Relaxed point defects in Mg2ScAl20 (Cmmm)

Each is one defect in a periodic cell, named by the atoms that it adds and removes. Nearby atoms may have rearranged, and its site needn't be the most stable one. Unless it was free, the lattice is the bulk crystal's, which may come from another functional.

One interstitial H atom (Al80HMg8Sc4), relaxed in r2SCAN with the lattice free:
93
Lattice="-4.0422 0.005 -4.0372 -4.0422 0.005 4.0372 -2.0785 46.8495 0.0001" pbc="T T T"
Mg -4.044 0.001 -1.979
Al -6.065 2.297 -2.026
Al -4.044 4.363 -2.035
Al -6.07 6.45 -2.026
Al -4.054 8.517 -2.026
Al -6.076 10.536 -2.026
Al -4.058 12.529 -2.026
Al -6.082 14.511 -2.026
Al -4.061 16.486 -2.026
Al -6.088 18.473 -2.027
Al -4.067 20.448 -2.026
Al -6.092 22.436 -2.026
Al -4.074 24.417 -2.026
Al -6.099 26.404 -2.026
Al -4.079 28.379 -2.027
Al -6.105 30.366 -2.026
Al -4.084 32.342 -2.026
Al -6.108 34.323 -2.026
Al -4.09 36.316 -2.026
Al -6.113 38.336 -2.026
Al -4.096 40.402 -2.026
Al -6.122 42.49 -2.035
Al -4.101 44.555 -2.026
Mg -6.019 0.004 -0.008
Mg -2.069 -0.001 -0.008
Sc -8.085 2.272 -0.008
Sc -4.043 2.324 -0.008
Al -6.074 4.364 -0.008
Al -2.014 4.359 -0.008
Mg -8.09 6.424 -0.008
Mg -4.048 6.409 -0.008
Al -6.073 8.517 -0.008
Al -2.031 8.511 -0.008
Al -8.097 10.54 -0.008
Al -4.054 10.532 -0.008
Al -6.079 12.532 -0.008
Al -2.036 12.527 -0.008
Al -8.103 14.508 -0.008
Al -4.06 14.504 -0.008
Al -6.084 16.488 -0.008
Al -2.042 16.483 -0.008
Al -8.108 18.467 -0.008
Al -4.065 18.461 -0.008
Al -2.049 20.447 -0.008
Al -6.09 20.451 -0.008
Al -8.111 22.433 -0.008
Al -4.069 22.428 -0.008
Al -6.098 24.424 -0.008
Al -2.055 24.419 -0.008
Al -8.118 26.406 -0.008
Al -4.076 26.401 -0.008
Al -6.101 28.391 -0.008
Al -2.058 28.385 -0.008
Al -8.125 30.37 -0.008
Al -4.082 30.364 -0.008
Al -6.106 32.348 -0.008
Al -2.064 32.344 -0.008
Al -8.13 34.326 -0.008
Al -4.088 34.321 -0.008
Al -6.113 36.321 -0.008
Al -2.07 36.313 -0.008
Al -8.135 38.341 -0.008
Al -4.093 38.335 -0.008
Mg -6.118 40.444 -0.008
Mg -2.076 40.429 -0.008
Al -8.153 42.493 -0.008
Al -4.093 42.488 -0.008
Sc -6.123 44.528 -0.008
Sc -2.081 44.58 -0.008
Mg -4.044 0.001 1.964
Al -6.065 2.297 2.011
Al -4.044 4.363 2.02
Al -6.07 6.45 2.011
Al -4.054 8.517 2.011
Al -6.076 10.536 2.01
Al -4.058 12.529 2.011
Al -6.082 14.511 2.011
Al -4.061 16.486 2.011
Al -6.088 18.473 2.011
Al -4.067 20.448 2.011
Al -6.092 22.436 2.011
Al -4.074 24.417 2.011
Al -6.099 26.404 2.011
Al -4.079 28.379 2.011
Al -6.105 30.366 2.011
Al -4.084 32.342 2.011
Al -6.108 34.323 2.011
Al -4.09 36.316 2.011
Al -6.113 38.336 2.011
Al -4.096 40.402 2.011
Al -6.122 42.49 2.02
Al -4.101 44.555 2.011
H -4.044 0.001 4.03
